Relaxed structures from a DFT study of a Ga vacancy near the interface of Al2O3 on GaN(0001)

They can include metastable forms and reference structures, such as a clean host or a free molecule. Learned potentials proposed many of the starting structures, and made any amorphous part.

A periodic cell (Al52Ga74H4N75O79, charge +1), relaxed in HSE06:
284
Lattice="11.4785 0 0 -0.4415 11.47 0 -0.3313 -0.3754 23.6772" pbc="T T T"
N 7.859 5.497 0.049
N 0.79 10.089 0.038
N 8.739 2.455 0.111
N 2.52 4.004 0.069
N 10.953 4.784 0.117
N 6.537 0.173 0.233
N 0.332 1.688 0.194
N 4.745 6.266 0.17
N 1.676 7.063 0.248
N 6.959 8.554 0.157
N 3.9 9.369 0.178
N 10.043 7.834 0.287
N 9.153 10.89 0.28
Ga 5.154 1.482 0.664
Ga 2.154 2.195 0.692
Ga 7.35 3.73 0.655
Ga 4.304 4.461 0.728
Ga 2.54 10.63 0.733
Ga 8.298 0.73 0.845
Ga 10.472 3.01 0.764
Ga 1.222 5.242 0.789
Ga 9.581 6.005 0.784
Ga 6.552 6.749 0.751
Ga 3.471 7.581 0.795
Ga 0.339 8.36 0.826
Ga 5.661 9.832 0.813
Ga 10.963 11.338 0.792
Ga 8.686 9.086 0.871
N 5.181 1.439 2.663
N 2.107 2.202 2.669
N 10.498 2.975 2.721
N 7.39 3.719 2.662
N 4.302 4.48 2.695
N 1.227 5.265 2.739
N 9.617 6.019 2.74
N 6.525 6.781 2.742
N 3.429 7.572 2.737
N 2.536 10.624 2.705
N 10.949 11.375 2.739
N 8.285 0.689 2.777
N 0.35 8.334 2.766
N 8.721 9.088 2.801
N 5.642 9.854 2.756
Ga 3.426 0.938 3.334
Ga 5.636 3.212 3.316
Ga 2.543 3.974 3.347
Ga 7.842 5.491 3.3
Ga 4.75 6.269 3.29
Ga 6.504 0.185 3.358
Ga 0.349 1.699 3.351
Ga 8.725 2.481 3.362
Ga 10.942 4.751 3.377
Ga 1.669 7.047 3.381
Ga 10.058 7.804 3.378
Ga 6.95 8.559 3.362
Ga 3.862 9.361 3.358
Ga 0.792 10.116 3.394
Ga 9.178 10.883 3.39
N 8.022 5.347 5.233
N 4.516 6.225 5.222
N 6.514 0.193 5.315
N 3.419 0.94 5.3
N 0.343 1.695 5.314
N 8.743 2.458 5.325
N 5.641 3.219 5.288
N 2.531 3.974 5.313
N 10.952 4.748 5.338
N 1.655 7.046 5.337
N 10.069 7.811 5.338
N 7.018 8.81 5.288
N 3.857 9.369 5.32
N 0.781 10.11 5.343
N 9.191 10.885 5.344
Ga 5.174 1.446 5.95
Ga 4.303 4.444 5.943
Ga -0.083 -0.075 5.994
Ga 8.289 0.672 5.965
Ga 2.094 2.195 5.975
Ga 10.51 2.963 5.979
Ga 7.388 3.684 5.975
Ga 1.234 5.26 5.988
Ga 9.661 6.045 5.992
Ga 3.395 7.617 5.973
Ga 0.348 8.332 5.991
Ga 8.8 9.101 6.003
Ga 5.586 9.91 5.986
Ga 2.532 10.643 5.976
N -0.069 -0.09 7.949
N 8.294 0.668 7.917
N 5.173 1.458 7.895
N 2.097 2.202 7.935
N 10.522 2.955 7.94
N 7.414 3.735 7.907
N 4.313 4.506 7.87
N 9.621 6.027 7.925
N 3.42 7.587 7.904
N 0.347 8.318 7.943
N 8.779 9.098 7.935
N 5.625 9.895 7.915
N 2.534 10.633 7.924
N 1.224 5.264 7.958
N 6.549 6.828 8.12
Ga 8.748 2.447 8.549
Ga 5.635 3.234 8.521
Ga 4.723 6.291 8.482
Ga 6.996 8.681 8.534
Ga 6.511 0.22 8.568
Ga 3.421 0.936 8.591
Ga 0.352 1.673 8.637
Ga 2.566 3.975 8.553
Ga 10.919 4.744 8.589
Ga 7.887 5.494 8.577
Ga 1.668 7.06 8.587
Ga 10.075 7.793 8.61
Ga 3.859 9.375 8.56
Ga 0.792 10.089 8.623
Ga 9.206 10.894 8.591
N 5.636 3.261 10.436
N 4.788 6.325 10.406
N 6.49 0.258 10.508
N 3.4 0.932 10.541
N 8.746 2.46 10.478
N 2.605 3.983 10.507
N 7.826 5.532 10.53
N 6.997 8.685 10.458
N 3.856 9.383 10.488
N 9.225 10.893 10.532
N 0.349 1.641 10.628
N 10.883 4.748 10.557
N 1.703 7.034 10.562
N 10.076 7.757 10.551
N 0.806 10.022 10.582
Ga 1.23 5.222 11.017
Ga 7.396 3.717 11.063
Ga 4.382 4.559 11.081
Ga 6.522 6.878 11.074
Ga 3.494 7.595 11.092
Ga 8.785 9.119 11.11
Ga 5.632 9.935 11.077
Ga 8.286 0.678 11.179
Ga 5.147 1.528 11.176
Ga 2.126 2.22 11.213
Ga 10.479 2.933 11.155
Ga 2.539 10.621 11.22
Ga 9.547 6.025 11.292
Ga 0.346 8.243 11.269
Ga -0.502 11.277 11.308
H 8.323 0.635 12.716
O 1.098 5.038 12.842
O 6.601 7.4 12.831
O 4.792 1.949 12.94
O 7.318 3.369 12.878
O 4.773 4.784 12.919
O 3.9 7.509 12.883
O 9.088 8.967 12.93
O 5.333 10.003 12.885
O 1.839 2.468 13.046
O 10.395 3.012 13.083
O 9.041 6.139 13.139
O -0.238 10.714 13.098
O 2.56 10.838 13.098
O 0.234 7.855 13.167
Al 8.155 7.679 13.676
Al 5.602 3.309 13.753
Al 0.51 3.598 13.798
Al 5.308 8.389 13.814
Al 8.723 2.906 13.895
Al 4.04 6.077 13.92
Al 0.842 6.383 13.952
Al 4.163 10.895 13.952
Al 10.58 9.211 14.082
Al 1.134 11.139 14.321
Al 2.841 2.402 14.531
O 8.658 1.333 14.752
O -0.285 5.233 14.831
O 2.44 6.204 14.758
Al 9.342 5.741 14.924
O 6.975 8.627 14.853
O 5.534 0.478 15.01
O 4.122 3.593 14.999
O 4.259 9.423 14.978
O 5.096 6.871 15.056
O 9.643 7.628 15.106
O 3.048 0.745 15.217
O 0.423 0.783 15.189
O 6.659 2.98 15.224
O 8.972 4.027 15.184
O 0.708 9.621 15.237
O 9.45 10.254 15.221
Al 10.15 0.51 15.377
O 1.358 3.145 15.358
Al 7.026 1.175 15.589
O 7.532 5.95 15.665
Al 7.97 9.645 15.94
Al 6.508 7.33 16.128
Al 7.462 4.228 16.29
Al 4.505 0.844 16.501
Al 2.431 6.498 16.506
Al 0.628 1.986 16.643
Al -0.15 5.08 16.635
O 7.259 11.097 16.552
Al 4.342 3.96 16.73
Al 4.075 9.163 16.667
O 10.33 1.467 16.838
O 2.595 8.22 16.847
O 0.749 6.526 16.869
Al 0.972 9.077 16.889
O 9.736 5.828 16.961
Al 9.613 7.611 17.029
O 7.969 8.282 17.084
O 6.151 1.438 17.202
O 3.814 2.366 17.285
O 5.918 4.522 17.368
O 3.225 5.215 17.415
O 5.329 8.056 17.354
O 10.761 8.9 17.44
O 0.014 3.575 17.513
O 3.979 10.757 17.463
O 8.504 3.827 17.774
Al 9.547 2.459 18.03
Al 7.144 0.362 18.072
O 1.507 1.408 18.134
O 1.545 9.85 18.472
Al 9.06 5.36 18.7
O 8.492 1.181 18.753
Al 3.286 2.32 18.969
O 9.69 7.212 19.002
Al 5.066 7.683 19.068
Al 10.274 9.317 19.116
Al 1.53 -0.022 19.205
Al 5.886 4.64 19.192
O 5.906 10.795 19.25
O -0.634 11.031 19.309
Al 0.307 3.47 19.382
O 2.134 3.681 19.367
Al 2.924 5.325 19.375
O 4.644 6.016 19.424
O 3.74 8.816 19.433
O 8.684 10.123 19.377
Al 4.088 10.656 19.359
O 10.551 2.206 19.499
O 10.7 4.959 19.461
O 1.663 6.646 19.453
O 3.388 0.602 19.601
Al 1.933 8.449 19.649
Al 9.858 0.507 19.682
O 4.802 3.278 19.672
O 7.528 5.204 19.707
Al -0.205 6.668 19.817
O 6.488 8.103 19.947
Al 7.11 9.692 19.873
O 0.103 8.504 20.083
O 1.576 -0.283 21.137
O 0.529 3.62 21.31
O 3.04 5.142 21.305
O 3.974 10.626 21.323
O 9.316 0.634 21.414
O 6.729 2.098 21.35
Al 5.233 2.944 21.544
O 5.801 4.774 21.54
O 2.03 8.65 21.469
O 3.402 2.284 21.55
O 8.955 3.86 21.589
Al 7.596 5.129 21.64
O 10.777 6.32 21.559
O 7.237 9.757 21.644
Al 3.159 0.457 21.668
O 8.013 6.918 21.733
O 10.026 9.264 21.748
Al 2.231 3.643 21.849
O 4.825 7.643 21.751
Al 0.471 9.593 21.762
Al 8.342 2.136 21.898
Al 10.603 4.52 21.904
Al 6.626 8.069 21.886
Al 4.474 5.897 21.977
Al 3.657 9.007 21.995
Al 9.623 7.528 22.136
Al 8.762 10.478 22.134
H 6.242 -0.231 22.891
H -0.023 1.293 22.852
H 1.334 6.714 22.907
N 5.255 2.861 23.648
N 3.088 0.513 23.651

A periodic cell (Al52Ga74H4N75O79, charge +1, net moment 4 μB), relaxed in HSE06:
284
Lattice="11.4785 0 0 -0.4415 11.47 0 -0.3313 -0.3754 23.6772" pbc="T T T"
N 7.858 5.496 0.049
N 0.791 10.089 0.038
N 8.74 2.454 0.111
N 2.52 4.003 0.069
N 10.953 4.783 0.117
N 6.537 0.173 0.232
N 0.332 1.688 0.194
N 4.745 6.266 0.171
N 1.676 7.062 0.247
N 6.959 8.553 0.158
N 3.9 9.369 0.177
N 10.044 7.834 0.286
N 9.153 10.89 0.279
Ga 5.154 1.482 0.665
Ga 2.154 2.194 0.692
Ga 7.35 3.73 0.654
Ga 4.304 4.461 0.728
Ga 2.541 10.629 0.733
Ga 8.299 0.73 0.845
Ga 10.473 3.01 0.763
Ga 1.222 5.242 0.789
Ga 9.582 6.005 0.783
Ga 6.552 6.749 0.751
Ga 3.471 7.58 0.795
Ga 0.339 8.359 0.826
Ga 5.661 9.832 0.812
Ga 10.964 11.338 0.792
Ga 8.687 9.086 0.87
N 5.181 1.439 2.663
N 2.107 2.201 2.669
N 10.498 2.975 2.721
N 7.39 3.718 2.661
N 4.302 4.479 2.695
N 1.228 5.265 2.738
N 9.618 6.019 2.738
N 6.525 6.781 2.745
N 3.428 7.571 2.737
N 2.536 10.624 2.705
N 10.95 11.375 2.738
N 8.285 0.688 2.777
N 0.35 8.333 2.766
N 8.722 9.088 2.799
N 5.641 9.854 2.754
Ga 3.426 0.937 3.334
Ga 5.636 3.212 3.316
Ga 2.543 3.973 3.347
Ga 7.844 5.489 3.298
Ga 4.749 6.268 3.291
Ga 6.504 0.185 3.358
Ga 0.349 1.698 3.351
Ga 8.725 2.481 3.361
Ga 10.943 4.75 3.377
Ga 1.668 7.046 3.381
Ga 10.058 7.803 3.377
Ga 6.951 8.562 3.36
Ga 3.862 9.361 3.358
Ga 0.792 10.115 3.394
Ga 9.178 10.883 3.389
N 8.03 5.34 5.229
N 4.507 6.221 5.222
N 6.513 0.194 5.315
N 3.418 0.939 5.3
N 0.343 1.694 5.313
N 8.743 2.457 5.325
N 5.64 3.219 5.288
N 2.53 3.972 5.313
N 10.953 4.747 5.338
N 1.652 7.045 5.337
N 10.067 7.81 5.338
N 7.021 8.82 5.283
N 3.857 9.367 5.32
N 0.781 10.109 5.343
N 9.192 10.885 5.344
Ga 4.302 4.442 5.944
Ga -0.082 -0.076 5.995
Ga 8.289 0.671 5.965
Ga 5.174 1.446 5.95
Ga 2.094 2.194 5.975
Ga 10.509 2.962 5.979
Ga 7.388 3.683 5.975
Ga 1.234 5.259 5.988
Ga 9.663 6.043 5.991
Ga 3.392 7.615 5.973
Ga 0.347 8.332 5.991
Ga 8.801 9.102 6.003
Ga 5.586 9.91 5.985
Ga 2.531 10.642 5.976
N -0.07 -0.091 7.949
N 8.293 0.667 7.917
N 5.173 1.457 7.896
N 2.096 2.201 7.935
N 10.521 2.954 7.94
N 7.413 3.734 7.908
N 4.312 4.505 7.871
N 9.62 6.025 7.925
N 3.419 7.585 7.905
N 0.345 8.317 7.943
N 8.778 9.096 7.935
N 5.624 9.893 7.915
N 2.533 10.632 7.924
N 1.223 5.263 7.958
N 6.545 6.825 8.132
Ga 8.747 2.446 8.549
Ga 5.634 3.233 8.522
Ga 4.721 6.289 8.486
Ga 6.994 8.68 8.536
Ga 6.51 0.219 8.568
Ga 3.42 0.934 8.591
Ga 0.351 1.671 8.638
Ga 2.564 3.974 8.553
Ga 10.918 4.743 8.59
Ga 7.886 5.492 8.58
Ga 1.667 7.059 8.588
Ga 10.073 7.791 8.61
Ga 3.858 9.374 8.56
Ga 0.791 10.088 8.623
Ga 9.205 10.892 8.592
N 5.635 3.259 10.437
N 4.785 6.324 10.41
N 6.488 0.257 10.508
N 3.399 0.93 10.541
N 8.745 2.458 10.479
N 2.604 3.981 10.507
N 7.825 5.53 10.533
N 6.995 8.684 10.46
N 3.855 9.382 10.489
N 9.224 10.891 10.532
N 0.348 1.64 10.628
N 10.882 4.747 10.557
N 1.702 7.033 10.563
N 10.074 7.756 10.552
N 0.805 10.021 10.582
Ga 1.228 5.22 11.017
Ga 7.395 3.715 11.064
Ga 4.38 4.557 11.083
Ga 6.52 6.877 11.075
Ga 3.492 7.595 11.094
Ga 8.784 9.117 11.111
Ga 5.63 9.934 11.078
Ga 8.284 0.677 11.179
Ga 5.146 1.526 11.177
Ga 2.125 2.218 11.213
Ga 10.479 2.932 11.155
Ga 2.538 10.619 11.22
Ga 9.546 6.024 11.293
Ga 0.345 8.241 11.27
Ga -0.503 11.275 11.309
H 8.321 0.633 12.717
O 1.097 5.037 12.842
O 6.6 7.4 12.832
O 4.789 1.948 12.941
O 7.317 3.366 12.879
O 4.773 4.782 12.92
O 3.899 7.51 12.885
O 9.087 8.966 12.931
O 5.331 10.004 12.886
O 1.838 2.466 13.045
O 10.395 3.011 13.083
O 9.041 6.138 13.14
O -0.239 10.712 13.099
O 2.558 10.836 13.098
O 0.233 7.854 13.168
Al 8.154 7.678 13.677
Al 5.601 3.307 13.754
Al 0.51 3.596 13.799
Al 5.307 8.39 13.815
Al 8.723 2.906 13.896
Al 4.04 6.078 13.921
Al 0.842 6.382 13.953
Al 4.161 10.896 13.953
Al 10.579 9.209 14.083
Al 1.134 11.137 14.321
Al 2.843 2.399 14.528
O 8.659 1.332 14.752
O -0.284 5.233 14.832
O 2.441 6.202 14.758
Al 9.342 5.741 14.925
O 6.975 8.627 14.854
O 5.535 0.478 15.01
O 4.123 3.59 15
O 4.259 9.424 14.979
O 5.095 6.871 15.057
O 9.643 7.628 15.107
O 3.051 0.742 15.216
O 0.425 0.781 15.191
O 6.66 2.979 15.225
O 8.972 4.027 15.185
O 0.708 9.618 15.237
O 9.45 10.254 15.221
Al 10.151 0.51 15.378
O 1.361 3.142 15.356
Al 7.027 1.174 15.59
O 7.532 5.95 15.665
Al 7.97 9.645 15.941
Al 6.508 7.33 16.129
Al 7.461 4.228 16.29
Al 4.506 0.843 16.501
Al 2.432 6.498 16.506
Al 0.63 1.988 16.643
Al -0.149 5.083 16.636
O 7.259 11.097 16.552
Al 4.341 3.959 16.73
Al 4.076 9.163 16.668
O 10.331 1.471 16.836
O 2.597 8.22 16.848
O 0.748 6.532 16.868
Al 0.971 9.072 16.889
O 9.736 5.828 16.962
Al 9.613 7.611 17.029
O 7.968 8.282 17.084
O 6.151 1.438 17.203
O 3.814 2.365 17.285
O 5.917 4.521 17.368
O 3.224 5.214 17.415
O 5.329 8.056 17.355
O 10.76 8.9 17.44
O 0.02 3.578 17.512
O 3.98 10.757 17.464
O 8.503 3.827 17.774
Al 9.545 2.459 18.03
Al 7.144 0.361 18.072
O 1.508 1.408 18.135
O 1.545 9.848 18.471
Al 9.06 5.36 18.7
O 8.492 1.179 18.753
Al 3.286 2.319 18.97
O 9.69 7.212 19.003
Al 5.066 7.683 19.068
Al 10.274 9.318 19.117
Al 1.531 -0.023 19.204
Al 5.886 4.64 19.192
O 5.906 10.794 19.251
O -0.633 11.031 19.308
Al 0.308 3.47 19.381
O 2.135 3.681 19.369
Al 2.924 5.324 19.375
O 4.644 6.015 19.424
O 3.741 8.816 19.434
O 8.684 10.123 19.378
Al 4.089 10.655 19.36
O 10.551 2.206 19.498
O 10.7 4.958 19.46
O 1.663 6.645 19.453
O 3.388 0.601 19.602
Al 1.933 8.448 19.649
Al 9.859 0.508 19.682
O 4.802 3.277 19.672
O 7.528 5.203 19.707
Al -0.205 6.668 19.817
O 6.488 8.102 19.947
Al 7.11 9.691 19.873
O 0.103 8.504 20.083
O 1.577 -0.284 21.136
O 6.729 2.098 21.35
O 0.529 3.62 21.31
O 3.04 5.142 21.305
O 3.974 10.626 21.324
O 9.317 0.634 21.414
O 3.402 2.284 21.55
Al 5.233 2.944 21.544
O 5.801 4.774 21.54
O 2.03 8.649 21.469
O 8.955 3.86 21.589
Al 7.596 5.129 21.64
O 10.777 6.319 21.559
O 7.238 9.756 21.644
Al 3.159 0.456 21.669
O 8.013 6.918 21.733
O 10.026 9.263 21.748
Al 2.231 3.642 21.848
O 4.825 7.643 21.751
Al 0.472 9.592 21.762
Al 8.342 2.135 21.898
Al 10.603 4.519 21.904
Al 6.626 8.068 21.886
Al 4.474 5.897 21.978
Al 3.657 9.006 21.995
Al 9.623 7.527 22.135
Al 8.763 10.478 22.134
H 6.243 -0.231 22.89
H -0.023 1.293 22.852
H 1.334 6.713 22.907
N 5.256 2.861 23.648
N 3.088 0.513 23.651

A periodic cell (Al52Ga74H4N75O79, net moment 3 μB), relaxed in HSE06:
284
Lattice="11.4785 0 0 -0.4415 11.47 0 -0.3313 -0.3754 23.6772" pbc="T T T"
N 7.861 5.497 0.04
N 0.791 10.089 0.039
N 8.741 2.454 0.116
N 2.522 4.004 0.076
N 10.955 4.784 0.125
N 6.538 0.171 0.238
N 0.334 1.688 0.2
N 4.745 6.266 0.166
N 6.961 8.555 0.151
N 3.903 9.368 0.183
N 1.68 7.062 0.253
N 10.045 7.834 0.288
N 9.154 10.888 0.283
Ga 5.158 1.482 0.675
Ga 2.156 2.195 0.704
Ga 7.353 3.735 0.669
Ga 4.309 4.466 0.743
Ga 2.543 10.628 0.742
Ga 10.473 3.01 0.776
Ga 1.224 5.243 0.803
Ga 9.578 6.005 0.797
Ga 6.554 6.75 0.761
Ga 3.477 7.577 0.81
Ga 0.34 8.358 0.834
Ga 5.666 9.827 0.828
Ga 10.963 11.337 0.802
Ga 8.299 0.73 0.856
Ga 8.683 9.083 0.884
N 5.184 1.439 2.666
N 2.11 2.204 2.675
N 10.498 2.976 2.727
N 7.392 3.726 2.667
N 4.307 4.485 2.702
N 1.228 5.266 2.746
N 9.614 6.02 2.745
N 6.529 6.783 2.726
N 3.436 7.569 2.745
N 2.538 10.625 2.708
N 10.95 11.375 2.744
N 8.287 0.69 2.783
N 0.354 8.333 2.769
N 8.719 9.086 2.806
N 5.647 9.848 2.763
Ga 3.43 0.938 3.343
Ga 5.639 3.214 3.328
Ga 7.834 5.503 3.343
Ga 4.768 6.274 3.331
Ga 6.506 0.179 3.371
Ga 0.35 1.7 3.361
Ga 8.722 2.486 3.374
Ga 2.55 3.979 3.361
Ga 10.939 4.755 3.391
Ga 1.676 7.047 3.394
Ga 10.058 7.804 3.389
Ga 6.95 8.546 3.408
Ga 3.867 9.359 3.369
Ga 0.794 10.115 3.403
Ga 9.175 10.878 3.403
N 4.569 6.24 5.246
N 6.511 0.186 5.321
N 3.419 0.94 5.304
N 0.344 1.696 5.319
N 8.738 2.46 5.331
N 5.64 3.215 5.292
N 2.538 3.976 5.321
N 10.953 4.753 5.345
N 7.981 5.389 5.256
N 1.66 7.05 5.344
N 10.072 7.812 5.341
N 7.004 8.746 5.314
N 3.857 9.369 5.323
N 0.783 10.111 5.348
N 9.191 10.881 5.351
Ga 4.321 4.471 5.941
Ga 11.392 -0.078 5.996
Ga 8.287 0.671 5.964
Ga 5.18 1.445 5.952
Ga 2.098 2.2 5.977
Ga 10.505 2.968 5.978
Ga 7.388 3.719 5.968
Ga 1.235 5.264 5.988
Ga 9.628 6.045 5.983
Ga 3.423 7.6 5.968
Ga 0.347 8.329 5.991
Ga 8.768 9.083 5.995
Ga 5.608 9.876 5.98
Ga 2.537 10.639 5.978
N 8.294 0.669 7.919
N 5.173 1.457 7.899
N 2.097 2.203 7.938
N 10.521 2.955 7.941
N 7.414 3.734 7.907
N 4.313 4.507 7.873
N 9.623 6.026 7.922
N 3.421 7.586 7.906
N 0.349 8.318 7.945
N 8.78 9.099 7.934
N 5.625 9.896 7.916
N 2.533 10.634 7.927
N -0.07 -0.089 7.952
N 1.224 5.264 7.961
N 6.549 6.827 8.047
Ga 8.742 2.452 8.541
Ga 5.636 3.237 8.514
Ga 2.571 3.98 8.547
Ga 7.863 5.518 8.539
Ga 4.757 6.301 8.459
Ga 6.988 8.646 8.499
Ga 6.511 0.213 8.561
Ga 3.422 0.936 8.588
Ga 0.351 1.674 8.632
Ga 10.914 4.748 8.581
Ga 1.675 7.06 8.579
Ga 10.071 7.792 8.596
Ga 3.862 9.372 8.551
Ga 0.792 10.089 8.618
Ga 9.201 10.888 8.583
N 5.633 3.261 10.435
N 4.782 6.325 10.399
N 6.996 8.685 10.443
N 6.489 0.258 10.507
N 3.4 0.932 10.543
N 8.744 2.462 10.476
N 2.603 3.982 10.507
N 7.824 5.534 10.515
N 10.075 7.758 10.546
N 3.855 9.383 10.487
N 9.224 10.895 10.53
N 0.349 1.642 10.629
N 10.881 4.748 10.554
N 1.7 7.034 10.562
N 0.806 10.024 10.582
Ga 1.227 5.221 11.008
Ga 6.519 6.881 11.046
Ga 10.477 2.935 11.144
Ga 7.395 3.725 11.051
Ga 4.38 4.565 11.069
Ga 3.495 7.591 11.081
Ga 8.779 9.117 11.092
Ga 5.636 9.93 11.061
Ga 8.285 0.681 11.17
Ga 5.149 1.529 11.171
Ga 2.125 2.221 11.208
Ga 2.541 10.62 11.214
Ga 9.538 6.024 11.272
Ga 0.344 8.242 11.258
Ga -0.505 11.277 11.299
H 8.326 0.647 12.71
O 1.095 5.036 12.839
O 6.594 7.396 12.817
O 4.798 1.943 12.941
O 7.315 3.375 12.874
O 4.76 4.778 12.919
O 3.891 7.509 12.881
O 9.084 8.968 12.922
O 5.338 9.996 12.877
O 1.838 2.467 13.047
O 10.393 3.01 13.081
O 9.038 6.14 13.134
O -0.238 10.713 13.095
O 2.563 10.842 13.101
O 0.232 7.859 13.167
Al 5.6 3.31 13.744
Al 8.148 7.678 13.655
Al 0.507 3.596 13.79
Al 5.306 8.381 13.799
Al 8.721 2.906 13.885
Al 4.032 6.076 13.914
Al 0.837 6.382 13.943
Al 4.173 10.886 13.939
Al 10.577 9.21 14.069
Al 1.133 11.144 14.313
Al 2.835 2.406 14.534
O 8.652 1.335 14.752
O -0.291 5.238 14.828
O 2.432 6.205 14.758
O 6.975 8.62 14.845
Al 9.336 5.743 14.915
O 5.525 0.472 15.01
O 4.119 3.591 15.004
O 4.261 9.417 14.973
O 5.093 6.865 15.05
O 9.645 7.627 15.105
O 0.415 0.789 15.176
O 3.034 0.756 15.23
O 6.652 2.979 15.224
O 8.97 4.025 15.179
O 0.71 9.632 15.239
O 9.448 10.252 15.213
Al 10.143 0.508 15.368
O 1.349 3.15 15.36
Al 7.018 1.174 15.584
O 7.528 5.944 15.665
Al 7.969 9.639 15.932
Al 6.505 7.326 16.119
Al 7.462 4.223 16.289
Al 4.495 0.842 16.499
Al 2.422 6.491 16.508
O 7.255 11.091 16.544
Al 0.623 1.976 16.636
Al -0.161 5.066 16.63
Al 4.345 3.958 16.732
Al 4.071 9.156 16.66
O 10.326 1.449 16.837
O 2.585 8.218 16.842
O 0.748 6.497 16.893
Al 0.974 9.095 16.89
O 9.73 5.826 16.96
Al 9.616 7.609 17.021
O 7.969 8.279 17.078
O 6.148 1.431 17.199
O 3.816 2.366 17.294
O 5.326 8.052 17.348
O 5.921 4.516 17.375
O 3.231 5.216 17.414
O 10.766 8.898 17.439
O -0.009 3.559 17.51
O 3.974 10.752 17.458
O 8.506 3.821 17.772
Al 9.557 2.458 18.026
Al 7.147 0.358 18.065
O 1.497 1.397 18.124
O 1.548 9.854 18.475
O 8.493 1.179 18.748
Al 9.061 5.357 18.697
Al 3.302 2.325 18.982
O 9.694 7.216 19
Al 5.066 7.682 19.065
Al 10.27 9.308 19.119
Al 1.527 -0.02 19.207
Al 5.89 4.64 19.202
O 5.904 10.794 19.245
O -0.636 11.023 19.315
Al 0.306 3.468 19.383
O 2.132 3.679 19.355
O 10.705 4.96 19.45
Al 2.926 5.322 19.375
O 4.646 6.015 19.422
O 3.74 8.815 19.424
O 8.68 10.12 19.366
Al 4.085 10.653 19.355
O 10.553 2.2 19.502
O 1.669 6.645 19.46
O 3.388 0.603 19.598
Al 9.855 0.503 19.681
O 4.806 3.278 19.678
O 7.535 5.202 19.708
Al 1.935 8.448 19.652
Al -0.202 6.665 19.815
O 6.488 8.103 19.943
Al 7.108 9.692 19.872
O 0.107 8.501 20.082
O 1.577 -0.281 21.137
O 0.533 3.626 21.309
O 3.045 5.135 21.302
O 3.971 10.624 21.32
O 9.313 0.63 21.413
O 6.733 2.102 21.35
O 3.399 2.284 21.546
O 5.804 4.778 21.534
O 2.033 8.654 21.47
Al 5.238 2.946 21.56
O 8.961 3.858 21.589
O 10.775 6.316 21.556
O 7.238 9.758 21.639
Al 3.159 0.456 21.677
Al 7.601 5.13 21.652
O 8.015 6.921 21.727
O 4.824 7.644 21.745
O 10.025 9.263 21.744
Al 0.472 9.595 21.768
Al 8.344 2.136 21.907
Al 2.232 3.643 21.862
Al 10.606 4.519 21.918
Al 6.627 8.07 21.89
Al 4.475 5.898 21.981
Al 3.659 9.007 22.006
Al 9.624 7.526 22.141
Al 8.762 10.477 22.141
H 6.245 -0.235 22.896
H -0.021 1.293 22.858
H 1.34 6.712 22.912
N 5.257 2.863 23.649
N 3.09 0.513 23.653
